Relaxed point defects in MgSiO3 (Pbcn)

Each is one defect in a periodic cell, named by the atoms that it adds and removes. Nearby atoms may have rearranged, and its site needn't be the most stable one. Unless it was free, the lattice is the bulk crystal's, which may come from another functional.

One interstitial S atom (Mg16O48SSi16, charge -2), loosely relaxed in r2SCAN:
81
Lattice="0 -8.7259 -5.3179 0 8.7259 -5.3179 9.2639 0 -5.3179" pbc="T T T"
Mg 9.14 -2.413 -14.399
O 8.171 -0.804 -13.646
Si 6.557 -0.732 -13.6
O 8.248 2.22 -13.63
O 7.878 -3.754 -12.832
O 7.88 4.161 -12.344
O 6.045 -0.234 -12.091
Mg 4.598 -2.062 -11.986
Mg 9.214 2.391 -11.923
O 3.254 -0.258 -11.695
Si 7.398 -3.477 -11.114
O 5.736 -3.433 -11.131
Si 7.355 5.035 -11.1
O 8.146 -2.039 -11.024
O 8.176 0.883 -10.983
O 5.739 2.17 -11.021
Si 6.566 0.818 -10.937
O 8.161 6.393 -10.86
S 7.623 -5.592 -10.828
O 3.461 -2.255 -10.278
O 1.082 -0.907 -10.156
Si 2.688 -0.868 -10.229
O 3.6 3.566 -10.243
O 7.87 4.091 -9.884
O 6.047 0.324 -9.424
O 7.793 -3.623 -9.299
Mg 4.702 -3.532 -9.348
Mg 9.164 -2.201 -9.294
Mg 0.002 0.798 -9.267
Mg 4.675 2.115 -9.297
Mg 4.651 5.217 -9.333
O 3.244 0.107 -9.027
Si 7.422 -5.108 -8.586
O 5.757 -5.203 -8.48
O 5.651 -2.089 -8.39
O 5.777 3.539 -8.364
Si 7.416 3.646 -8.386
O 5.659 6.685 -8.424
Si 6.535 -0.776 -8.276
O 8.151 -0.765 -8.333
O 8.244 2.278 -8.179
O 3.412 2.226 -7.716
O 3.498 -6.591 -7.596
Si 1.945 -3.589 -7.571
O 3.56 -3.593 -7.57
Si 2.699 0.802 -7.618
Si 1.904 5.104 -7.641
O 3.522 5.168 -7.59
O 1.211 -2.177 -7.513
O 1.088 0.813 -7.514
O 6.06 -0.344 -6.756
Mg 4.689 -5.203 -6.706
Mg 4.628 -2.075 -6.663
Mg 4.628 3.509 -6.656
Mg 0.123 -6.661 -6.57
Mg 9.223 -0.993 -6.559
Mg 0.042 -0.78 -6.619
O 1.427 -4.635 -6.401
O 3.234 -0.176 -6.401
O 1.381 4.161 -6.391
O 5.733 -3.551 -5.782
O 5.283 1.835 -5.819
O 8.183 0.549 -5.691
Si 6.543 0.825 -5.646
O 1.346 -6.716 -4.96
Si 1.986 -5.249 -4.953
O 3.453 -2.211 -4.996
Si 2.709 -0.799 -4.956
O 1.099 -0.77 -4.857
O 1.173 2.19 -4.907
Si 1.919 3.597 -4.922
O 3.53 3.597 -4.879
O 6.107 0.397 -4.067
Mg 4.605 2.056 -3.991
Mg 0.001 0.885 -3.935
O 1.403 -4.318 -3.735
O 3.293 0.129 -3.724
O 1.356 4.584 -3.719
O 1.111 -2.237 -2.334
Si 2.745 0.728 -2.276
O 1.135 0.707 -2.244

One interstitial S atom (Mg16O48SSi16), loosely relaxed in r2SCAN:
81
Lattice="0 -8.7259 -5.3179 0 8.7259 -5.3179 9.2639 0 -5.3179" pbc="T T T"
Mg 9.238 0.85 -14.518
Mg 9.229 -2.289 -14.386
Si 6.532 -0.728 -13.588
O 8.152 -0.747 -13.592
O 8.152 2.242 -13.417
O 6.03 -0.238 -12.079
Si 7.261 -3.322 -11.71
O 3.249 -0.227 -11.657
O 5.694 -3.42 -11.298
Si 7.324 5.139 -11.055
O 8.095 -2.143 -11.045
O 5.74 2.155 -11.034
Si 6.56 0.801 -10.923
O 8.178 0.823 -10.913
S 7.919 -5.108 -10.829
O 8.1 6.472 -10.671
O 3.431 -2.245 -10.272
Si 2.677 -0.844 -10.202
O 3.593 3.533 -10.215
O 7.868 3.86 -10.165
O 1.066 -0.851 -10.12
O 8.102 -4.2 -9.444
Mg 4.669 -3.529 -9.392
O 6.042 0.309 -9.403
Mg 9.181 -2.344 -9.289
Mg 4.645 2.064 -9.304
Mg 4.606 5.211 -9.321
O 3.246 0.106 -8.988
Si 7.397 3.597 -8.63
O 5.757 -5.189 -8.458
O 5.721 -2.173 -8.427
O 5.783 3.532 -8.446
O 5.653 6.67 -8.38
Si 7.358 -5.111 -8.275
Si 6.536 -0.82 -8.295
O 8.153 -0.846 -8.326
O 8.224 2.346 -8.075
O 7.812 5.073 -7.934
O 3.459 2.197 -7.662
O 3.502 -6.603 -7.638
Si 1.963 -3.599 -7.582
O 3.578 -3.596 -7.596
Si 2.707 0.794 -7.574
Si 1.877 5.086 -7.6
O 3.493 5.156 -7.573
O 1.206 -2.196 -7.474
O 1.09 0.816 -7.473
O 7.848 -4.046 -7.176
O 6.04 -0.392 -6.761
Mg 4.622 -5.223 -6.675
Mg 4.619 -2.108 -6.673
Mg 4.619 3.516 -6.702
Mg 4.469 6.72 -6.703
Mg 0.206 -6.602 -6.555
Mg 0.041 -0.792 -6.571
Mg 9.214 -0.974 -6.52
Mg 0.043 2.275 -6.463
O 1.481 -4.679 -6.429
O 1.363 4.056 -6.4
O 3.238 -0.157 -6.34
O 5.584 2.008 -5.817
O 5.709 -3.544 -5.727
O 8.155 0.718 -5.672
Si 6.528 0.735 -5.65
O 3.438 -2.251 -5.015
O 1.272 -6.651 -4.859
Si 1.983 -5.217 -4.929
Si 2.69 -0.848 -4.932
Si 1.937 3.564 -4.903
O 3.557 3.572 -4.905
O 1.074 -0.849 -4.828
O 1.209 2.144 -4.803
O 6.044 0.343 -4.099
Mg 4.63 2.055 -4.024
Mg 0.009 0.811 -3.872
O 1.417 -4.216 -3.764
O 3.272 0.054 -3.684
O 1.373 4.596 -3.74
Si 2.74 0.721 -2.271
O 1.065 -2.271 -2.235
O 1.125 0.699 -2.194

One interstitial S atom (Mg16O48SSi16, charge +2), loosely relaxed in r2SCAN:
81
Lattice="0 -8.7259 -5.3179 0 8.7259 -5.3179 9.2639 0 -5.3179" pbc="T T T"
Si 6.579 -0.854 -13.804
O 7.938 2.23 -13.752
O 8.188 -0.811 -13.739
O 6.011 0.241 -12.654
O 7.851 -4.561 -12.187
O 7.936 4.186 -12.154
Mg 9.228 -6.45 -11.97
Mg 9.233 -0.792 -11.963
Mg 9.165 2.295 -11.986
Mg 4.579 -2.162 -11.929
O 3.286 -0.025 -11.532
Si 6.491 0.816 -11.153
O 8.034 -2.118 -11.078
O 8.105 0.83 -11.124
O 5.688 -3.599 -11.002
Si 7.314 -3.532 -11.024
O 5.685 2.185 -10.983
O 8.135 6.556 -10.954
Si 7.353 5.175 -10.944
O 3.481 -2.185 -10.24
O 1.115 -0.799 -10.184
O 3.491 3.496 -10.23
Si 2.725 -0.776 -10.149
O 5.956 -0.093 -9.886
O 7.902 -4.018 -9.518
O 7.867 4.54 -9.511
Mg 9.221 -2.271 -9.338
Mg 0.045 -2.248 -9.273
Mg 0.012 0.826 -9.333
Mg 9.155 0.826 -9.317
Mg 4.553 2.061 -9.265
Mg 4.621 5.173 -9.277
Mg 4.657 -3.482 -9.241
Mg 5.929 -6.964 -8.902
O 3.267 0.181 -8.923
Si 6.518 -0.815 -8.511
O 8.131 -0.826 -8.458
O 5.694 3.537 -8.396
O 5.754 -5.071 -8.311
Si 7.377 -4.973 -8.312
O 5.779 -2.207 -8.274
O 8.043 2.137 -8.307
Si 7.311 3.549 -8.323
O 5.775 6.528 -8.228
O 3.305 -6.635 -7.858
O 3.53 -3.581 -7.557
Si 1.915 -3.497 -7.559
Si 1.921 5.2 -7.642
O 1.197 -2.083 -7.532
Si 2.702 0.799 -7.48
O 1.078 0.881 -7.514
O 3.507 2.18 -7.456
O 3.531 5.15 -7.544
O 5.958 0.039 -7.203
Mg 9.23 -0.869 -6.653
Mg 4.65 -5.098 -6.583
Mg 4.612 -2.067 -6.629
Mg 4.741 3.484 -6.625
O 1.368 -4.56 -6.433
O 1.359 4.247 -6.422
O 3.238 -0.203 -6.271
Si 6.612 0.767 -5.908
O 8.218 0.736 -5.809
O 5.737 -3.52 -5.695
O 5.999 2.222 -5.634
O 1.071 -6.522 -4.951
Si 1.877 -5.148 -4.957
O 3.39 -2.351 -5.016
Si 2.651 -0.945 -4.896
O 1.045 -0.796 -4.888
O 0.871 2.337 -4.901
Si 1.658 3.698 -4.935
O 3.371 3.529 -4.742
O 6.076 -0.066 -4.538
S 3.599 1.967 -4.207
O 1.361 -4.148 -3.756
O 1.32 4.735 -3.741
O 3.226 -0.289 -3.475
O 1.163 -2.126 -2.32
Si 2.601 0.566 -2.23
O 1.026 0.756 -2.244

One interstitial S atom (Mg16O48SSi16, charge +4), loosely relaxed in r2SCAN:
81
Lattice="0 -8.7259 -5.3179 0 8.7259 -5.3179 9.2639 0 -5.3179" pbc="T T T"
Mg 9.238 0.826 -14.648
Si 6.586 -0.857 -13.746
O 8.188 -0.776 -13.706
O 7.957 2.254 -13.746
O 6.052 0.147 -12.502
O 7.83 -4.434 -12.21
O 7.973 4.263 -12.201
Mg 9.211 -0.742 -11.952
O 3.303 -0.371 -11.617
O 5.755 2.282 -11.163
Si 7.252 -3.44 -11.054
O 7.891 -1.982 -11.06
Si 6.592 0.928 -11.123
O 8.218 1.005 -11.073
O 5.616 -3.524 -11.016
Si 7.332 5.228 -10.993
O 8.035 6.642 -10.964
O 3.068 -2.554 -10.299
O 0.989 -0.908 -10.219
Si 2.567 -0.908 -10.196
O 3.563 3.448 -10.226
O 5.987 0.277 -9.717
O 7.857 -3.953 -9.552
O 7.877 4.627 -9.548
Mg 9.053 -2.198 -9.346
Mg 9.189 0.777 -9.257
Mg 4.723 2.051 -9.327
Mg 4.62 5.141 -9.314
Mg 4.828 -3.522 -9.167
Mg 9.131 6.421 -9.189
O 3.216 -0.129 -8.949
Mg 5.757 -6.975 -8.672
O 8.078 -0.737 -8.412
Si 6.466 -0.643 -8.421
O 8.287 2.282 -8.356
O 5.787 3.493 -8.409
O 5.772 -5.028 -8.291
Si 7.398 -4.957 -8.346
O 5.65 -2.013 -8.346
Si 7.406 3.615 -8.343
O 5.783 6.506 -8.288
O 3.422 -6.779 -8.12
Si 1.866 5.122 -7.716
O 3.498 -3.581 -7.591
Si 2.731 0.68 -7.559
O 3.605 2.023 -7.579
O 3.485 5.128 -7.58
O 1.115 0.898 -7.52
Si 1.874 -3.519 -7.436
O 1.108 -2.132 -7.442
O 5.934 0.12 -7.067
Mg 0 2.425 -6.775
Mg 4.57 6.561 -6.753
Mg 9.163 -0.869 -6.661
Mg 4.791 3.401 -6.669
Mg 0.076 -6.49 -6.648
Mg 4.669 -4.992 -6.571
Mg 4.552 -2.021 -6.642
O 1.382 -4.652 -6.355
O 3.194 -0.325 -6.316
O 1.401 4.314 -6.287
Si 6.56 0.849 -5.757
O 8.173 0.837 -5.782
O 5.713 -3.473 -5.743
O 5.852 2.257 -5.419
O 3.253 -2.503 -5.064
O 1.249 -6.745 -5.005
Si 2.567 -1.072 -4.957
Si 2.19 4.744 -4.951
Si 1.948 -5.316 -4.916
O 0.976 -0.816 -4.893
O 3.455 3.634 -4.745
O 1.643 2.016 -4.626
S 3.093 2.042 -4.485
O 6.05 0.014 -4.396
O 1.331 -4.522 -3.621
O 3.202 -0.387 -3.595
O 1.283 4.694 -3.649
O 1.053 -2.236 -2.433
Si 2.67 0.408 -2.305
O 1.112 0.675 -2.211

One interstitial S atom (Mg16O48SSi16, charge -1, atomic moments summing to 0.8 μB), loosely relaxed in r2SCAN:
81
Lattice="0 -8.7259 -5.3179 0 8.7259 -5.3179 9.2639 0 -5.3179" pbc="T T T"
Mg 9.19 -2.364 -14.445
O 8.151 -0.808 -13.653
Si 6.534 -0.748 -13.606
O 8.174 2.16 -13.642
O 7.88 4.029 -12.225
O 6.034 -0.215 -12.112
Mg 9.205 2.367 -11.908
O 3.238 -0.262 -11.687
Si 7.317 -3.354 -11.425
O 5.705 -3.423 -11.209
Si 7.355 5.009 -11.061
O 8.08 -2.023 -11.007
Si 6.557 0.822 -10.95
O 8.169 0.872 -10.965
O 5.737 2.176 -11.026
O 8.146 6.386 -10.858
S 7.96 -5.18 -10.661
O 3.438 -2.273 -10.286
O 1.062 -0.905 -10.159
Si 2.675 -0.878 -10.225
O 3.604 3.556 -10.234
O 7.903 4.023 -9.893
Mg 4.713 -3.535 -9.365
O 6.035 0.326 -9.433
Mg 9.167 -2.228 -9.299
Mg 0.009 0.805 -9.253
Mg 4.672 2.096 -9.305
Mg 4.622 5.209 -9.343
Mg 9.247 0.88 -9.228
O 7.84 -3.646 -9.034
O 3.227 0.074 -9.008
O 5.749 -5.21 -8.462
Si 7.397 -5.131 -8.447
O 5.654 -2.094 -8.401
O 5.761 3.54 -8.383
Si 7.382 3.625 -8.434
O 5.637 6.667 -8.404
Si 6.525 -0.775 -8.296
O 8.142 -0.76 -8.328
O 8.196 2.3 -8.062
O 3.478 2.177 -7.678
O 7.812 5.046 -7.673
Si 1.884 5.09 -7.652
O 3.511 -6.609 -7.618
Si 1.956 -3.603 -7.598
O 3.57 -3.594 -7.595
Si 2.704 0.785 -7.603
O 3.501 5.157 -7.607
O 1.185 -2.206 -7.502
O 1.09 0.823 -7.504
O 6.038 -0.33 -6.77
Mg 4.664 -5.215 -6.704
Mg 4.62 -2.1 -6.671
Mg 4.616 3.519 -6.681
Mg 4.502 6.679 -6.705
Mg 0.162 -6.625 -6.552
Mg 9.228 -0.984 -6.572
Mg 0.035 -0.774 -6.613
O 1.472 -4.691 -6.451
O 3.243 -0.164 -6.368
O 1.389 4.107 -6.421
O 5.739 -3.561 -5.771
O 5.625 2.047 -5.794
O 8.177 0.687 -5.677
Si 6.554 0.758 -5.645
Si 1.991 -5.247 -4.962
O 3.438 -2.236 -5.014
O 1.351 -6.716 -4.929
O 1.082 -0.799 -4.861
Si 2.694 -0.826 -4.948
O 1.158 2.174 -4.88
O 3.542 3.547 -4.912
Si 1.923 3.571 -4.937
O 6.048 0.323 -4.12
Mg 4.646 2.064 -4.004
O 1.399 -4.293 -3.769
O 1.377 4.591 -3.755
O 3.279 0.091 -3.711
O 1.091 -2.252 -2.313
Si 2.739 0.723 -2.279
O 1.125 0.711 -2.232

One interstitial S atom (Mg16O48SSi16, charge +1, atomic moments summing to 0.8 μB), loosely relaxed in r2SCAN:
81
Lattice="0 -8.7259 -5.3179 0 8.7259 -5.3179 9.2639 0 -5.3179" pbc="T T T"
Mg 9.259 -2.294 -14.415
O 8.22 -0.695 -13.605
Si 6.621 -0.671 -13.537
O 8.148 2.236 -13.44
O 6.018 -0.011 -12.176
Si 7.023 -3.083 -12.043
O 3.25 -0.282 -11.648
O 5.624 -3.494 -11.258
O 7.979 -2.12 -11.172
Si 7.358 5.134 -11.122
S 7.848 -4.99 -11.031
O 5.766 2.244 -10.955
O 8.189 0.833 -10.913
Si 6.573 0.878 -10.923
O 8.128 6.459 -10.707
O 7.908 3.816 -10.277
O 3.398 -2.258 -10.193
Si 2.671 -0.841 -10.164
O 3.549 3.534 -10.179
O 1.065 -0.837 -10.112
O 7.914 -4.277 -9.611
O 6.02 0.29 -9.458
Mg 4.662 -3.547 -9.342
Mg 9.115 -2.356 -9.32
Mg 4.643 2.056 -9.277
Mg 4.619 5.131 -9.313
Mg 0.029 0.846 -9.189
O 3.247 0.144 -8.985
Si 7.447 3.581 -8.724
O 5.722 -5.224 -8.409
O 5.7 -2.162 -8.391
O 5.829 3.567 -8.442
Si 7.324 -5.144 -8.294
O 8.134 -0.855 -8.349
Si 6.517 -0.804 -8.324
O 8.234 2.325 -8.123
O 7.915 5.044 -8.055
O 5.975 6.55 -7.987
O 3.48 -6.611 -7.558
Si 1.947 -3.601 -7.577
O 3.559 2.154 -7.577
Si 1.85 5.082 -7.612
O 3.477 5.152 -7.6
O 3.563 -3.613 -7.532
O 1.218 -2.185 -7.485
O 1.125 0.848 -7.452
Si 2.738 0.785 -7.537
O 7.843 -3.997 -7.292
O 6.014 -0.279 -6.822
Mg 0.163 -6.662 -6.559
Mg 4.603 -5.221 -6.634
Mg 4.616 -2.098 -6.644
Mg 0.068 -0.793 -6.572
Mg 4.648 3.507 -6.65
Mg 4.354 6.658 -6.614
Mg 9.23 -0.979 -6.533
Mg 0.044 2.285 -6.453
O 1.402 -4.656 -6.413
O 1.375 4.046 -6.401
O 3.247 -0.209 -6.327
O 5.742 -3.53 -5.703
O 5.791 2.119 -5.654
Si 6.569 0.705 -5.636
O 8.181 0.699 -5.646
O 1.229 -6.639 -4.875
Si 1.939 -5.209 -4.93
O 3.538 -2.22 -4.905
Si 2.706 -0.86 -4.894
Si 1.942 3.549 -4.897
O 3.564 3.539 -4.882
O 1.085 -0.903 -4.826
O 1.22 2.13 -4.799
O 5.996 0.116 -4.182
Mg 4.583 2.034 -3.957
Mg 0.024 0.792 -3.881
O 1.334 -4.217 -3.766
O 3.267 0.101 -3.675
O 1.387 4.59 -3.74
O 1.054 -2.271 -2.246
O 1.117 0.663 -2.182
Si 2.73 0.708 -2.232

One interstitial S atom (Mg16O48SSi16, charge +3, atomic moments summing to 0.8 μB), loosely relaxed in r2SCAN:
81
Lattice="0 -8.7259 -5.3179 0 8.7259 -5.3179 9.2639 0 -5.3179" pbc="T T T"
Mg 9.243 0.842 -14.63
Si 6.582 -0.811 -13.704
O 8.186 -0.77 -13.689
O 8.112 2.251 -13.718
O 6.05 0.162 -12.453
O 7.83 -4.46 -12.19
O 7.942 4.236 -12.195
Mg 9.243 -0.763 -11.943
O 3.279 -0.454 -11.602
Si 6.625 0.928 -11.089
O 8.248 0.937 -11.055
O 5.618 -3.508 -11.015
Si 7.257 -3.462 -11.029
O 7.937 -2.022 -11.043
O 5.896 2.338 -11.021
Si 7.314 5.214 -11.011
O 8.031 6.631 -10.999
O 3.048 -2.564 -10.284
O 0.97 -0.905 -10.209
Si 2.553 -0.933 -10.197
O 3.578 3.471 -10.194
O 5.99 0.24 -9.704
O 7.823 -3.994 -9.532
O 7.867 4.659 -9.535
Mg 9.074 -2.211 -9.344
Mg 4.773 2.075 -9.335
Mg 4.647 5.149 -9.322
Mg 4.841 -3.567 -9.152
Mg 9.23 0.774 -9.242
Mg 9.095 6.43 -9.201
O 3.221 -0.211 -8.928
Mg 5.294 -7.023 -8.725
Si 6.474 -0.668 -8.404
O 8.09 -0.743 -8.407
O 8.288 2.288 -8.368
O 5.792 3.525 -8.39
O 5.771 -5.127 -8.312
Si 7.397 -5.047 -8.335
O 5.662 -2.044 -8.329
Si 7.412 3.622 -8.341
O 5.782 6.541 -8.27
Si 1.87 5.168 -7.755
O 3.617 2.001 -7.661
O 3.495 -3.601 -7.6
Si 2.753 0.646 -7.582
O 3.488 5.134 -7.584
O 3.663 -6.807 -7.548
Si 1.871 -3.555 -7.48
O 1.095 -2.172 -7.477
O 1.144 0.858 -7.524
O 5.952 0.096 -7.047
Mg 0.102 -6.483 -6.652
Mg 9.186 -0.848 -6.669
Mg 0.031 2.383 -6.72
Mg 4.759 3.454 -6.706
Mg 4.553 6.596 -6.746
Mg 4.61 -5.178 -6.606
Mg 4.54 -2.08 -6.632
O 1.394 -4.674 -6.379
O 3.223 -0.305 -6.295
O 1.345 4.382 -6.346
O 5.697 -3.513 -5.758
O 8.151 0.886 -5.767
Si 6.536 0.862 -5.734
O 5.718 2.226 -5.446
O 1.269 -6.737 -4.983
O 3.314 -2.433 -4.994
O 3.41 3.666 -4.959
Si 2.154 4.771 -5.011
Si 1.968 -5.308 -4.927
Si 2.623 -1.006 -4.882
O 1.019 -0.815 -4.879
O 1.436 2.098 -4.891
S 2.926 2.076 -4.924
O 6.042 0.041 -4.365
O 1.337 -4.431 -3.692
O 1.287 4.649 -3.684
O 3.24 -0.225 -3.572
O 1.077 -2.183 -2.452
Si 2.769 0.577 -2.213
O 1.162 0.735 -2.212
